Relaxed surfaces of CsGaSb4 (Pnma)

Miller indices refer to the conventional cell with roughly a = 10.8 Å, b = 4.3 Å, c = 18.3 Å. A slab's termination, or an adsorbate's site, needn't be the most stable one. Unless it was free, the lattice is the bulk crystal's, which may come from another functional.

A (001) slab (8 Cs, 8 Ga and 32 Sb atoms), relaxed in r2SCAN+rVV10 with the first 24 atoms held:
48
Lattice="8.4684 0 0 0 10.8148 0 0 0 34.8658" pbc="T T F"
Sb 3.176 9.86 13.73
Sb 7.41 9.86 13.73
Sb 1.059 6.346 13.969
Sb 5.293 6.346 13.969
Sb 1.059 0.939 14.131
Sb 5.293 0.939 14.131
Sb 3.176 4.452 14.369
Sb 7.41 4.452 14.369
Ga 3.176 8.939 16.222
Ga 7.41 8.939 16.222
Sb 1.059 7.373 16.619
Sb 5.293 7.373 16.619
Cs 1.059 3.495 17.433
Cs 5.293 3.495 17.433
Sb 3.176 0.309 17.758
Sb 7.41 0.309 17.758
Sb 1.059 10.505 19.584
Sb 5.293 10.505 19.584
Cs 3.176 7.32 19.909
Cs 7.41 7.32 19.909
Sb 3.176 3.442 20.723
Sb 7.41 3.442 20.723
Ga 1.059 1.875 21.121
Ga 5.293 1.875 21.121
Cs 7.41 2.458 8.238
Sb 1.051 5.614 8.507
Sb 5.3 5.614 8.507
Sb 3.176 5.7 10.357
Sb 7.41 5.753 10.392
Cs 1.082 8.898 10.706
Cs 5.269 8.898 10.706
Sb 1.066 1.961 11.469
Sb 5.286 1.961 11.469
Ga 3.176 3.509 11.874
Ga 7.41 3.521 11.89
Sb 1.044 6.247 22.919
Sb 5.307 6.247 22.919
Sb 7.41 9.907 23.276
Sb 3.176 9.966 23.256
Sb 7.41 4.329 23.413
Sb 3.176 4.366 23.396
Sb 1.024 1.062 23.657
Sb 5.327 1.062 23.657
Ga 1.028 7.701 25.07
Ga 5.324 7.701 25.07
Sb 3.176 8.922 25.956
Sb 7.41 8.981 26.008
Cs 3.176 1.948 26.576

A (103) slab (8 Cs, 8 Ga and 32 Sb atoms), relaxed in r2SCAN+rVV10 with the first 22 atoms held:
48
Lattice="4.2342 0 0 0 37.3411 0 0 0 26.8297" pbc="T T F"
Sb 3.176 1.616 11.326
Sb 1.059 27.224 11.378
Cs 1.059 31.594 11.392
Sb 3.176 9.091 11.684
Sb 3.176 20.103 11.682
Ga 3.176 6.432 11.938
Sb 1.059 21.947 12.271
Sb 1.059 3.063 12.611
Sb 1.059 35.367 12.605
Ga 3.176 36.924 13.035
Cs 3.176 16.247 13.286
Cs 1.059 11.697 13.544
Ga 1.059 28.361 13.795
Sb 3.176 24.881 14.218
Sb 3.176 29.919 14.225
Sb 3.176 5.998 14.558
Ga 1.059 21.513 14.892
Sb 1.059 7.842 15.148
Sb 1.059 18.854 15.145
Cs 3.176 33.692 15.438
Sb 3.176 0.721 15.451
Sb 1.059 26.328 15.504
Cs 1.059 2.177 8.385
Sb 3.176 15.3 8.701
Sb 3.176 20.524 8.819
Ga 1.059 18.986 8.944
Sb 3.176 34.105 8.968
Sb 1.059 9.25 9.746
Ga 1.059 11.896 9.731
Sb 1.059 35.797 9.775
Sb 3.176 28.335 9.873
Sb 1.059 16.664 10.11
Cs 3.176 24.341 10.053
Sb 3.176 13.201 10.6
Sb 1.059 5.282 10.8
Sb 3.176 22.663 16.029
Sb 1.059 14.744 16.23
Sb 3.176 11.281 16.72
Cs 1.059 3.603 16.776
Sb 1.059 36.951 16.957
Ga 3.176 16.049 17.099
Sb 3.176 18.695 17.084
Sb 3.176 29.489 17.055
Ga 3.176 8.959 17.885
Sb 1.059 31.181 17.861
Sb 1.059 7.421 18.011
Sb 1.059 12.645 18.129
Cs 3.176 25.768 18.444

A (001) slab (4 Cs, 4 Ga and 16 Sb atoms), relaxed in r2SCAN+rVV10 with the first 12 atoms held:
24
Lattice="4.2342 0 0 0 10.8148 0 0 0 34.0519" pbc="T T F"
Sb 3.176 9.86 13.73
Sb 1.059 6.346 13.969
Sb 1.059 0.939 14.131
Sb 3.176 4.452 14.369
Ga 3.176 8.939 16.222
Sb 1.059 7.373 16.619
Cs 1.059 3.495 17.433
Sb 3.176 0.309 17.758
Sb 1.059 10.505 19.584
Cs 3.176 7.32 19.909
Sb 3.176 3.442 20.723
Ga 1.059 1.875 21.121
Cs 3.176 2.555 8.345
Sb 1.059 5.692 8.477
Sb 3.176 5.806 10.395
Cs 1.059 8.893 10.734
Sb 1.059 1.978 11.483
Ga 3.176 3.573 11.863
Sb 1.059 6.243 22.897
Sb 3.176 10.007 23.174
Sb 3.176 4.379 23.399
Sb 1.059 1.069 23.678
Ga 1.059 7.723 25.055
Sb 3.176 9.026 25.905

A (101) slab (8 Cs, 8 Ga and 32 Sb atoms), relaxed in r2SCAN+rVV10 with the first 22 atoms held:
48
Lattice="4.2342 0 0 0 21.4169 0 0 0 33.7284" pbc="T T F"
Ga 1.059 13.77 12.579
Sb 3.176 10.076 12.925
Sb 3.176 17.024 13.679
Sb 3.176 5.961 13.867
Sb 3.176 14.218 14.131
Cs 1.059 2.834 14.588
Ga 1.059 20.25 15.053
Sb 1.059 7.263 15.3
Sb 1.059 17.634 15.516
Cs 1.059 11.404 15.839
Sb 3.176 21.384 16.204
Sb 1.059 5.494 17.525
Cs 3.176 15.474 17.89
Sb 3.176 9.244 18.212
Sb 3.176 19.615 18.429
Ga 3.176 6.628 18.676
Cs 3.176 2.628 19.14
Sb 1.059 12.66 19.597
Sb 1.059 20.917 19.861
Sb 1.059 9.854 20.049
Sb 1.059 16.802 20.803
Ga 3.176 13.108 21.15
Sb 1.059 -0.001 8.583
Cs 3.176 9.856 8.66
Sb 3.176 4.046 8.758
Ga 3.176 1.428 8.987
Sb 3.176 13.692 9.283
Cs 3.176 18.436 9.759
Sb 1.059 7.218 10.308
Sb 1.059 15.227 10.336
Sb 1.059 4.411 10.655
Sb 1.059 11.36 11.45
Sb 3.176 0.793 11.738
Ga 3.176 7.656 11.846
Sb 1.059 20.387 12.382
Sb 3.176 6.491 21.346
Ga 1.059 19.222 21.882
Sb 1.059 4.668 21.99
Sb 3.176 15.518 22.278
Sb 3.176 1.05 23.073
Sb 3.176 11.651 23.393
Sb 3.176 19.66 23.421
Cs 1.059 8.442 23.969
Sb 1.059 13.186 24.445
Ga 1.059 4.033 24.741
Sb 1.059 1.415 24.97
Sb 3.176 5.462 25.146
Cs 1.059 17.022 25.068
